Relaxed surfaces of PtZnCu2 (P4/mmm)

Miller indices refer to the conventional cell with roughly a = 3.8 Å, c = 3.6 Å. A slab's termination, or an adsorbate's site, needn't be the most stable one. Unless it was free, the lattice is the bulk crystal's, which may come from another functional.

A (111) slab (8 Cu, 4 Pt and 4 Zn atoms), relaxed in RPBE:
16
Lattice="5.3368 0 0 2.6684 4.6884 0 0 0 20.8022" pbc="T T F"
Zn 5.337 4.686 7.032
Cu 1.351 2.293 7.129
Cu 3.986 2.293 7.129
Pt 2.668 4.649 7.203
Cu 1.345 0.824 9.317
Cu 3.992 0.824 9.317
Zn 2.668 3.145 9.322
Pt 5.337 3.172 9.298
Pt 2.668 1.649 11.504
Zn 5.337 1.675 11.48
Cu 4.013 3.997 11.485
Cu 6.66 3.997 11.485
Pt 5.337 0.172 13.6
Cu 4.019 2.528 13.673
Cu 6.655 2.528 13.673
Zn 2.668 0.134 13.771

A (111) slab with H added as an adsorbate (8 Cu, 1 H, 4 Pt and 4 Zn atoms), relaxed in RPBE with the first 8 atoms held:
17
Lattice="5.3368 0 0 2.6684 4.6884 0 0 0 20.8022" pbc="T T F"
Zn 5.337 4.686 5.782
Cu 1.351 2.293 5.879
Cu 3.986 2.293 5.879
Pt 2.668 4.649 5.953
Pt 5.337 3.172 8.048
Cu 1.345 0.824 8.067
Cu 3.992 0.824 8.067
Zn 2.668 3.145 8.072
Zn 5.337 1.65 10.206
Pt 2.668 1.652 10.254
Cu 4.015 3.991 10.251
Cu 6.659 3.991 10.251
Pt 5.337 0.172 12.409
Cu 4.008 2.532 12.44
Cu 6.666 2.532 12.44
Zn 2.668 0.134 12.511
H 5.337 1.611 13.383

A (111) slab with H added as an adsorbate (8 Cu, 1 H, 4 Pt and 4 Zn atoms), relaxed in RPBE with the first 8 atoms held:
17
Lattice="5.3368 0 0 2.6684 4.6884 0 0 0 20.8022" pbc="T T F"
Zn 5.337 4.686 5.782
Cu 1.351 2.293 5.879
Cu 3.986 2.293 5.879
Pt 2.668 4.649 5.953
Pt 5.337 3.172 8.048
Cu 1.345 0.824 8.067
Cu 3.992 0.824 8.067
Zn 2.668 3.145 8.072
Pt 2.668 1.651 10.243
Cu 4.001 4.022 10.233
Cu 6.673 4.022 10.233
Zn 5.337 1.713 10.263
Pt 5.337 0.238 12.444
Zn 2.668 0.188 12.534
Cu 4.025 2.557 12.466
Cu 6.649 2.557 12.466
H 2.668 3.489 13.373
